Relaxed crystal structures

Li2Te2O5 (Pccn), relaxed in r2SCAN:
{"group": "Pccn", "cell": {"a": 8.332, "b": 24.134, "c": 5.164}, "sites": [["Li", "8e", 0.153, 0.0814, 0.1384], ["Li", "8e", 0.1613, 0.1681, 0.8225], ["Te", "8e", 0.0594, 0.6945, 0.1693], ["Te", "8e", 0.069, 0.5563, 0.8572], ["O", "8e", 0.0057, 0.5341, 0.1947], ["O", "8e", 0.0322, 0.2218, 0.6365], ["O", "8e", 0.1205, 0.1608, 0.1924], ["O", "8e", 0.1269, 0.0824, 0.7636], ["O", "8e", 0.1433, 0.6284, 0.9939]]}

Li8N2Te (I41md), relaxed in r2SCAN:
{"group": "I4_1md", "cell": {"a": 7.178, "c": 10.434}, "sites": [["Li", "16c", 0.1884, 0.2375, 0.98], ["Li", "8b", 0, 0.3516, 0.4441], ["Li", "4a", 0, 0, 0.8064], ["Li", "4a", 0, 0, 1.0125], ["Te", "4a", 0, 0, 0.5396], ["N", "8b", 0, 0.2357, 0.1317]]}

Li7ONTe (Imma), relaxed in r2SCAN:
{"group": "Imma", "cell": {"a": 7.137, "b": 6.978, "c": 9.964}, "sites": [["Li", "16j", 0.2189, 0.0274, 0.1234], ["Li", "4e", 0, 0.25, 0.8954], ["Li", "4e", 0, 0.25, 0.3368], ["Li", "4e", 0, 0.25, 0.1045], ["Te", "4e", 0, 0.25, 0.619], ["N", "4a", 0, 0, 0], ["O", "4c", 0.25, 0.25, 0.25]]}

Li8N2Te (I41md), relaxed in r2SCAN:
{"group": "I4_1md", "cell": {"a": 7.168, "c": 10.188}, "sites": [["Li", "16c", 0.1861, 0.2544, 0.95], ["Li", "8b", 0, 0.3459, 0.313], ["Li", "4a", 0, 0, 0.8294], ["Li", "4a", 0, 0, 0.2476], ["Te", "4a", 0, 0, 0.5181], ["N", "8b", 0, 0.2309, 0.1216]]}

Li7ONTe (Ima2), relaxed in r2SCAN:
{"group": "Ima2", "cell": {"a": 7.039, "b": 9.903, "c": 7.127}, "sites": [["Li", "4b", 0.25, 0.061, 0], ["Li", "4b", 0.25, 0.1819, 0.3586], ["Li", "4b", 0.25, 0.5995, 0.2949], ["Li", "8c", 0.0202, 0.6547, 0.5613], ["Li", "8c", 0.0765, 0.1141, 0.6702], ["O", "4b", 0.25, 0.2419, 0.108], ["N", "4a", 0, 0, 0.8833], ["Te", "4b", 0.25, 0.6216, 0.9037]]}

Li47N11Te7 (Cm), relaxed in r2SCAN:
{"group": "Im", "cell": {"a": 10.302, "b": 7.265, "c": 21.977, "beta": 88.19}, "sites": [["Te", "2a", 0.118, 0, 0.0867], ["Te", "2a", 0.5168, 0, -0.0011], ["Te", "2a", 0.5194, 0, 0.3351], ["Te", "2a", 0.5114, 0, 0.6714], ["Te", "2a", 0.7476, 0, 0.1653], ["Te", "2a", 0.7631, 0, 0.5005], ["Te", "2a", 0.7697, 0, 0.8338], ["N", "2a", 0.1174, 0, 0.9186], ["N", "2a", 0.125, 0, 0.2633], ["N", "2a", 0.1164, 0, 0.4113], ["N", "2a", 0.1128, 0, 0.5878], ["N", "2a", 0.1241, 0, 0.7425], ["N", "4b", 0.3745, 0.2357, 0.1729], ["N", "4b", 0.3639, 0.2272, 0.4967], ["N", "4b", 0.371, 0.2303, 0.8323], ["Li", "4b", 0.0536, 0.1723, 0.9893], ["Li", "4b", 0.0573, 0.1524, 0.3335], ["Li", "4b", 0.0657, 0.1659, 0.6676], ["Li", "2a", 0.2556, 0, 0.9833], ["Li", "2a", 0.2444, 0, 0.333], ["Li", "2a", 0.2437, 0, 0.663], ["Li", "2a", 0.8315, 0, 1.0021], ["Li", "2a", 0.8383, 0, 0.3264], ["Li", "2a", 0.853, 0, 0.6856], ["Li", "4b", 0.9211, 0.2299, 0.0862], ["Li", "4b", 0.9403, 0.1839, 0.9101], ["Li", "4b", 0.9751, 0.1717, 0.2391], ["Li", "4b", 0.943, 0.186, 0.4171], ["Li", "4b", 0.9487, 0.172, 0.5866], ["Li", "4b", 0.9626, 0.1867, 0.757], ["Li", "2a", 0.3829, 0, 0.1141], ["Li", "2a", 0.2398, 0, 0.1897], ["Li", "2a", 0.3144, 0, 0.4415], ["Li", "2a", 0.2844, 0, 0.539], ["Li", "2a", 0.3338, 0, 0.774], ["Li", "2a", 0.3016, 0, 0.8735], ["Li", "2a", 0.4659, 0, 0.2045], ["Li", "2a", 0.4862, 0, 0.5001], ["Li", "2a", 0.4983, 0, 0.8355], ["Li", "2a", 0.0625, 0, 0.4984], ["Li", "2a", 0.0873, 0, 0.831], ["Li", "4b", 0.2186, 0.2985, 0.1232], ["Li", "4b", 0.2221, 0.2399, 0.2422], ["Li", "4b", 0.1937, 0.2496, 0.4395], ["Li", "4b", 0.1853, 0.2593, 0.5607], ["Li", "4b", 0.2125, 0.249, 0.7691], ["Li", "4b", 0.2012, 0.2606, 0.8907]]}

Li47N11Te7 (P1), relaxed in r2SCAN:
{"group": "P1", "cell": {"a": 10.356, "b": 7.247, "c": 12.782, "alpha": 73.51, "beta": 65.6, "gamma": 90.01}, "sites": [["Te", "1a", 0.042, 0.91, 0.166], ["Te", "1a", 0.5103, 0.9891, 0.0004], ["Te", "1a", 0.1827, 0.6571, 0.6698], ["Te", "1a", 0.8397, 0.3184, 0.3502], ["Te", "1a", 0.5889, 0.8239, 0.3386], ["Te", "1a", 0.2635, 0.4946, 0.0041], ["Te", "1a", 0.9304, 0.16, 0.6661], ["N", "1a", 0.2061, 0.0788, 0.8322], ["N", "1a", 0.8507, 0.7301, 0.5227], ["N", "1a", 0.7035, 0.579, 0.823], ["N", "1a", 0.5241, 0.3964, 0.1811], ["N", "1a", 0.3732, 0.2454, 0.4901], ["N", "1a", 0.2045, 0.0526, 0.3459], ["N", "1a", 0.2069, 0.5866, 0.3452], ["N", "1a", 0.8475, 0.7125, 1.0012], ["N", "1a", 0.8696, 0.2663, 0.9916], ["N", "1a", 0.5315, 0.3858, 0.6725], ["N", "1a", 0.5321, 0.926, 0.6718], ["Li", "1a", 0.0803, 0.1671, 0.9707], ["Li", "1a", 0.2427, 0.9087, 0.9678], ["Li", "1a", 0.7212, 0.8039, 0.6763], ["Li", "1a", 0.7194, 0.4999, 0.6776], ["Li", "1a", 0.3961, 0.4824, 0.3409], ["Li", "1a", 0.3927, 0.1617, 0.3397], ["Li", "1a", 0.2663, 0.8809, 0.2253], ["Li", "1a", 0.9148, 0.6598, 0.6604], ["Li", "1a", 0.5805, 0.3223, 0.3315], ["Li", "1a", 0.8264, 0.9855, 0.0103], ["Li", "1a", 0.4949, 0.6563, 0.6701], ["Li", "1a", 0.1713, 0.3073, 0.3709], ["Li", "1a", 0.8504, 0.1474, 0.1616], ["Li", "1a", 0.8638, 0.6761, 0.1515], ["Li", "1a", 0.0238, 0.2643, 0.8217], ["Li", "1a", 0.0383, 0.8757, 0.8829], ["Li", "1a", 0.6886, 0.9354, 0.5136], ["Li", "1a", 0.6864, 0.5316, 0.5153], ["Li", "1a", 0.5234, 0.759, 0.8388], ["Li", "1a", 0.5198, 0.3824, 0.8426], ["Li", "1a", 0.3679, 0.5794, 0.1738], ["Li", "1a", 0.3649, 0.2354, 0.1709], ["Li", "1a", 0.1935, 0.4293, 0.5144], ["Li", "1a", 0.1914, 0.0383, 0.5148], ["Li", "1a", 0.8417, 0.8002, 0.3705], ["Li", "1a", 0.0719, 0.7947, 0.394], ["Li", "1a", 0.8624, 0.5533, 0.8853], ["Li", "1a", 0.7448, 0.4434, 0.0816], ["Li", "1a", 0.5155, 0.203, 0.5744], ["Li", "1a", 0.4249, 0.1109, 0.7724], ["Li", "1a", 0.2865, 0.7921, 0.3991], ["Li", "1a", 0.9898, 0.5001, 0.9917], ["Li", "1a", 0.6582, 0.1571, 0.6685], ["Li", "1a", 0.5696, 0.4991, -0.0015], ["Li", "1a", 0.2354, 0.1534, 0.666], ["Li", "1a", 0.101, 0.1679, 0.245], ["Li", "1a", 0.1039, 0.5734, 0.2435], ["Li", "1a", 0.957, 0.005, 0.4782], ["Li", "1a", 0.956, 0.4991, 0.4796], ["Li", "1a", 0.7584, 0.8114, 0.8805], ["Li", "1a", 0.7517, 0.2958, 0.8832], ["Li", "1a", 0.6305, 0.6839, 0.1238], ["Li", "1a", 0.6165, 0.1624, 0.1302], ["Li", "1a", 0.4233, 0.4722, 0.5452], ["Li", "1a", 0.4276, 0.9671, 0.537], ["Li", "1a", 0.3065, 0.3516, 0.7818], ["Li", "1a", 0.311, 0.8581, 0.7694]]}

Li47N11Te7 (Cm), relaxed in r2SCAN:
{"group": "Cm", "cell": {"a": 24.001, "b": 7.287, "c": 10.339, "beta": 113.84}, "sites": [["Li", "2a", 0, 0, 0], ["Li", "2a", 0.0005, 0, 0.4217], ["Li", "2a", 0.0415, 0, 0.2633], ["Li", "2a", 0.1658, 0, 0.3435], ["Li", "2a", 0.188, 0, 0.9869], ["Li", "2a", 0.2844, 0, 0.6393], ["Li", "2a", 0.3318, 0, 0.3289], ["Li", "2a", 0.3615, 0, 0.57], ["Li", "2a", 0.3769, 0, 0.795], ["Li", "2a", 0.4776, 0, 0.669], ["Li", "2a", 0.5002, 0, 0.2613], ["Li", "2a", 0.6142, 0, 0.9333], ["Li", "2a", 0.689, 0, 0.8688], ["Li", "2a", 0.7047, 0, 0.1094], ["Li", "2a", 0.8207, 0, 0.5912], ["Li", "2a", 0.8353, 0, 0.0051], ["Li", "2a", 0.9428, 0, 0.1911], ["Li", "4b", 0.0615, 0.2577, 0.1836], ["Li", "4b", 0.0847, 0.2757, 0.4406], ["Li", "4b", 0.0872, 0.1719, 0.9723], ["Li", "4b", 0.1236, 0.2005, 0.7811], ["Li", "4b", 0.1686, 0.1666, 0.1697], ["Li", "4b", 0.2239, 0.3392, 0.6483], ["Li", "4b", 0.2436, 0.2632, 0.9073], ["Li", "4b", 0.2575, 0.1952, 0.158], ["Li", "4b", 0.2706, 0.2086, 0.4331], ["Li", "4b", 0.3295, 0.3398, 0.8139], ["Li", "4b", 0.3923, 0.2655, 0.5281], ["Li", "4b", 0.4103, 0.1869, 0.2805], ["Li", "4b", 0.4174, 0.3295, 0.7937], ["Li", "4b", 0.4395, 0.2534, 0.0651], ["Li", "4b", 0.4886, 0.1693, 0.4735], ["N", "2a", 0.0893, 0, 0.1381], ["N", "2a", 0.2433, 0, 0.2886], ["N", "2a", 0.4175, 0, 0.4608], ["N", "2a", 0.7609, 0, 0.8202], ["N", "2a", 0.9121, 0, 0.9603], ["N", "4b", 0.1733, 0.2665, 0.9847], ["N", "4b", 0.3387, 0.2259, 0.6443], ["N", "4b", 0.4976, 0.2725, 0.2943], ["Te", "2a", 0.0027, 0, 0.7009], ["Te", "2a", 0.167, 0, 0.6117], ["Te", "2a", 0.3346, 0, 0.03], ["Te", "2a", 0.5022, 0, 0.9566], ["Te", "2a", 0.5857, 0, 0.6421], ["Te", "2a", 0.6687, 0, 0.3564], ["Te", "2a", 0.837, 0, 0.2856]]}
